Relaxed point defects in Hg6PbAl8Te20 (I-4)

Each is one defect in a periodic cell, named by the atoms that it adds and removes. Nearby atoms may have rearranged, and its site needn't be the most stable one. Unless it was free, the lattice is the bulk crystal's, which may come from another functional.

One interstitial Ag atom (AgAl16Hg12Pb2Te40, net moment 0.9 μB), relaxed in r2SCAN with the lattice free:
71
Lattice="0 0 -12.155 -14.0041 0 0 -14.004 14.004 -12.1551" pbc="T T T"
Te -16.242 13.317 -22.711
Al -15.4 11.228 -21.328
Te -13.142 11.943 -20.16
Te -17.492 10.477 -19.908
Te -23.271 13.115 -19.861
Te -21.705 9.297 -19.839
Hg -20.983 7.037 -18.24
Al -16.789 8.565 -18.242
Al -22.461 11.265 -18.221
Hg -18.218 12.773 -18.221
Hg -12.727 9.994 -18.128
Te -9.217 6.273 -16.625
Te -18.746 7.8 -16.625
Te -14.927 9.321 -16.594
Te -20.472 12.003 -16.639
Te -24.394 10.566 -16.546
Te -16.096 13.188 -16.327
Al -8.347 4.164 -15.291
Al -19.616 9.91 -15.291
Hg -13.981 7.037 -15.198
Al -25.112 12.671 -15.104
Te -6.128 4.922 -14.068
Te -21.834 9.152 -14.068
Te -14.744 2.272 -13.77
Te -10.452 3.445 -13.849
Te -16.265 6.091 -13.802
Te -11.697 7.983 -13.802
Te -17.51 10.628 -13.85
Te -13.218 11.801 -13.77
Te -23.019 13.527 -13.757
Hg -11.024 5.782 -12.268
Hg -16.939 8.291 -12.268
Hg -13.981 0.035 -12.155
Al -9.753 1.513 -12.175
Hg -5.714 2.8 -12.175
Al -15.51 4.228 -12.154
Pb -20.983 7.037 -12.17
Al -12.453 9.845 -12.154
Hg -22.249 11.273 -12.175
Al -18.21 12.561 -12.175
Te -13.35 4.85 -10.722
Te -14.613 9.223 -10.722
Te -11.721 0.756 -10.556
Te -7.903 2.323 -10.534
Te -17.422 3.526 -10.487
Te -24.545 10.548 -10.487
Te -20.06 11.751 -10.535
Te -9.075 6.198 -10.235
Te -18.888 7.876 -10.235
Al -12.563 2.845 -9.173
Hg -6.979 0.035 -9.12
Al -18.173 5.618 -9.068
Ag -13.981 7.037 -9.12
Al -9.79 8.455 -9.068
Te -14.82 2.13 -8.005
Te -10.47 3.596 -7.753
Te -4.691 0.958 -7.706
Te -6.258 4.776 -7.684
Te -16.168 6.405 -7.518
Te -11.795 7.668 -7.518
Pb -13.981 0.035 -6.07
Hg -9.745 1.3 -6.066
Al -5.501 2.808 -6.066
Al -11.173 5.508 -6.087
Hg -15.236 4.079 -5.973
Te -7.491 2.07 -4.484
Te -3.569 3.508 -4.391
Te -13.035 4.753 -4.439
Te -11.866 0.886 -4.172
Al -2.85 1.402 -2.949
Te -4.944 0.546 -1.602
